Relaxed surfaces of Fe3Sn (P63/mmc)

Miller indices refer to the conventional cell with roughly a = 5.5 Å, c = 4.4 Å. A slab's termination, or an adsorbate's site, needn't be the most stable one. Unless it was free, the lattice is the bulk crystal's, which may come from another functional.

A (10-10) slab (12 Fe and 4 Sn atoms, net moment 29.1 μB), relaxed in RPBE:
16
Lattice="4.3523 0 0 0 5.5366 0 0 0 22.2713" pbc="T T F"
Sn 3.264 0 7.009
Fe 3.264 2.768 7.489
Fe 1.088 1.501 8.012
Fe 1.088 4.036 8.012
Fe 3.264 1.458 9.493
Fe 3.264 4.079 9.493
Fe 1.088 2.768 10.127
Sn 1.088 0 10.352
Sn 3.264 2.768 11.92
Fe 3.264 0 12.144
Fe 1.088 1.311 12.778
Fe 1.088 4.226 12.778
Fe 3.264 1.268 14.259
Fe 3.264 4.269 14.259
Fe 1.088 0 14.782
Sn 1.088 2.768 15.262

A (10-10) slab with H added as an adsorbate (24 Fe, 1 H and 8 Sn atoms, net moment 58.5 μB), relaxed in RPBE with the first 16 atoms held:
33
Lattice="4.3523 5.5366 0 -4.3523 5.5366 0 0 0 22.2713" pbc="T T F"
Sn -1.088 5.537 5.759
Sn 3.264 5.537 5.759
Fe -1.088 2.768 6.239
Fe -1.088 8.305 6.239
Fe 1.088 1.501 6.762
Fe 1.088 4.036 6.762
Fe 1.088 7.037 6.762
Fe 1.088 9.572 6.762
Fe -1.088 1.458 8.243
Fe -1.088 4.079 8.243
Fe -1.088 6.994 8.243
Fe -1.088 9.615 8.243
Fe 1.088 2.768 8.877
Fe 1.088 8.305 8.877
Sn -3.264 5.537 9.102
Sn 1.088 5.537 9.102
Sn -1.086 2.762 10.685
Sn -1.086 8.311 10.685
Fe -1.077 5.537 10.895
Fe 3.263 5.537 10.861
Fe -3.264 4.248 11.539
Fe 1.089 4.239 11.534
Fe -3.264 6.825 11.539
Fe 1.089 6.834 11.534
Fe -1.126 4.263 13.015
Fe 3.237 4.3 13.033
Fe -1.126 6.81 13.015
Fe 3.237 6.774 13.033
Fe -3.297 5.537 13.587
Fe 1.017 5.537 13.556
Sn 1.065 2.776 14.001
Sn 1.065 8.297 14.001
H 3.669 5.537 14.221

A (10-10) slab with H added as an adsorbate (24 Fe, 1 H and 8 Sn atoms, net moment 58.5 μB), relaxed in RPBE with the first 16 atoms held:
33
Lattice="4.3523 5.5366 0 -4.3523 5.5366 0 0 0 22.2713" pbc="T T F"
Sn -1.088 5.537 5.759
Sn 3.264 5.537 5.759
Fe -1.088 2.768 6.239
Fe -1.088 8.305 6.239
Fe 1.088 1.501 6.762
Fe 1.088 4.036 6.762
Fe 1.088 7.037 6.762
Fe 1.088 9.572 6.762
Fe -1.088 1.458 8.243
Fe -1.088 4.079 8.243
Fe -1.088 6.994 8.243
Fe -1.088 9.615 8.243
Fe 1.088 2.768 8.877
Fe 1.088 8.305 8.877
Sn -3.264 5.537 9.102
Sn 1.088 5.537 9.102
Sn -1.088 2.774 10.685
Sn -1.088 8.299 10.685
Fe -1.088 5.537 10.864
Fe 3.264 5.537 10.881
Fe -3.269 4.248 11.539
Fe 1.093 4.248 11.539
Fe -3.269 6.825 11.539
Fe 1.093 6.825 11.539
Fe -1.088 4.293 13.026
Fe 3.264 4.276 13.017
Fe -1.088 6.78 13.026
Fe 3.264 6.797 13.017
Fe -3.249 5.537 13.584
Fe 1.073 5.537 13.584
Sn 1.088 2.768 14.004
Sn 1.088 8.305 14.004
H -1.088 5.537 14.247

A (10-10) slab with Cl added as an adsorbate (1 Cl, 24 Fe and 8 Sn atoms, net moment 58.6 μB), relaxed in RPBE with the first 16 atoms held:
33
Lattice="4.3523 5.5366 0 -4.3523 5.5366 0 0 0 22.2713" pbc="T T F"
Sn -1.088 5.537 5.759
Sn 3.264 5.537 5.759
Fe -1.088 2.768 6.239
Fe -1.088 8.305 6.239
Fe 1.088 1.501 6.762
Fe 1.088 4.036 6.762
Fe 1.088 7.037 6.762
Fe 1.088 9.572 6.762
Fe -1.088 1.458 8.243
Fe -1.088 4.079 8.243
Fe -1.088 6.994 8.243
Fe -1.088 9.615 8.243
Fe 1.088 2.768 8.877
Fe 1.088 8.305 8.877
Sn -3.264 5.537 9.102
Sn 1.088 5.537 9.102
Sn -1.088 2.77 10.683
Sn -1.088 8.303 10.683
Fe -1.088 5.537 10.864
Fe 3.264 5.537 10.899
Fe -3.26 4.253 11.541
Fe 1.084 4.253 11.541
Fe -3.26 6.82 11.541
Fe 1.084 6.82 11.541
Fe -1.088 4.273 13.002
Fe 3.264 4.266 13.022
Fe -1.088 6.8 13.002
Fe 3.264 6.807 13.022
Fe -3.273 5.537 13.597
Fe 1.097 5.537 13.597
Sn 1.088 2.768 13.966
Sn 1.088 8.305 13.966
Cl -1.088 5.537 15.173

A (10-10) slab with Cl added as an adsorbate (1 Cl, 24 Fe and 8 Sn atoms, net moment 58.7 μB), relaxed in RPBE with the first 16 atoms held:
33
Lattice="4.3523 5.5366 0 -4.3523 5.5366 0 0 0 22.2713" pbc="T T F"
Sn -1.088 5.537 5.759
Sn 3.264 5.537 5.759
Fe -1.088 2.768 6.239
Fe -1.088 8.305 6.239
Fe 1.088 1.501 6.762
Fe 1.088 4.036 6.762
Fe 1.088 7.037 6.762
Fe 1.088 9.572 6.762
Fe -1.088 1.458 8.243
Fe -1.088 4.079 8.243
Fe -1.088 6.994 8.243
Fe -1.088 9.615 8.243
Fe 1.088 2.768 8.877
Fe 1.088 8.305 8.877
Sn -3.264 5.537 9.102
Sn 1.088 5.537 9.102
Sn -1.089 2.769 10.684
Sn -1.089 8.304 10.684
Fe -1.081 5.537 10.862
Fe 3.251 5.537 10.919
Fe 1.085 4.233 11.518
Fe 1.085 6.84 11.518
Fe -3.251 4.265 11.556
Fe -3.251 6.808 11.556
Fe -1.049 4.281 13.008
Fe 3.325 4.255 13.029
Fe -1.049 6.792 13.008
Fe 3.325 6.818 13.029
Fe 1.185 5.537 13.535
Fe -3.221 5.537 13.642
Sn 1.129 2.791 13.966
Sn 1.129 8.282 13.966
Cl -1.253 5.537 15.189

A (10-10) slab with Cl added as an adsorbate (1 Cl, 24 Fe and 8 Sn atoms, net moment 58.7 μB), relaxed in RPBE with the first 16 atoms held:
33
Lattice="4.3523 5.5366 0 -4.3523 5.5366 0 0 0 22.2713" pbc="T T F"
Sn -1.088 5.537 5.759
Sn 3.264 5.537 5.759
Fe -1.088 2.768 6.239
Fe -1.088 8.305 6.239
Fe 1.088 1.501 6.762
Fe 1.088 4.036 6.762
Fe 1.088 7.037 6.762
Fe 1.088 9.572 6.762
Fe -1.088 1.458 8.243
Fe -1.088 4.079 8.243
Fe -1.088 6.994 8.243
Fe -1.088 9.615 8.243
Fe 1.088 2.768 8.877
Fe 1.088 8.305 8.877
Sn -3.264 5.537 9.102
Sn 1.088 5.537 9.102
Sn -1.088 2.767 10.67
Sn -1.088 8.304 10.67
Fe -1.051 5.535 10.908
Fe 3.227 5.535 10.908
Fe 1.088 4.18 11.459
Fe 1.088 6.892 11.458
Fe -3.264 4.284 11.599
Fe -3.264 6.785 11.6
Fe -1.138 4.264 13.021
Fe 3.314 4.264 13.021
Fe -1.137 6.807 13.021
Fe 3.314 6.807 13.021
Fe 1.088 5.535 13.397
Fe -3.264 5.536 13.844
Sn 1.088 2.857 13.977
Sn 1.088 8.213 13.976
Cl -3.264 5.524 16.055

A (10-10) slab (24 Fe and 8 Sn atoms, net moment 58.7 μB), relaxed in RPBE with the first 16 atoms held:
32
Lattice="4.3523 5.5366 0 -4.3523 5.5366 0 0 0 22.2713" pbc="T T F"
Sn -1.088 5.537 5.759
Sn 3.264 5.537 5.759
Fe -1.088 2.768 6.239
Fe -1.088 8.305 6.239
Fe 1.088 1.501 6.762
Fe 1.088 4.036 6.762
Fe 1.088 7.037 6.762
Fe 1.088 9.572 6.762
Fe -1.088 1.458 8.243
Fe -1.088 4.079 8.243
Fe -1.088 6.994 8.243
Fe -1.088 9.615 8.243
Fe 1.088 2.768 8.877
Fe 1.088 8.305 8.877
Sn -3.264 5.537 9.102
Sn 1.088 5.537 9.102
Sn -1.087 2.766 10.675
Sn -1.087 8.307 10.675
Fe -1.088 5.537 10.888
Fe 3.258 5.537 10.915
Fe -3.257 4.233 11.541
Fe 1.088 4.226 11.536
Fe -3.257 6.84 11.541
Fe 1.088 6.847 11.536
Fe -1.054 4.273 13.014
Fe 3.299 4.262 13.02
Fe -1.054 6.8 13.014
Fe 3.299 6.811 13.02
Fe -3.228 5.537 13.55
Fe 1.139 5.537 13.537
Sn 1.122 2.769 14.027
Sn 1.122 8.304 14.027
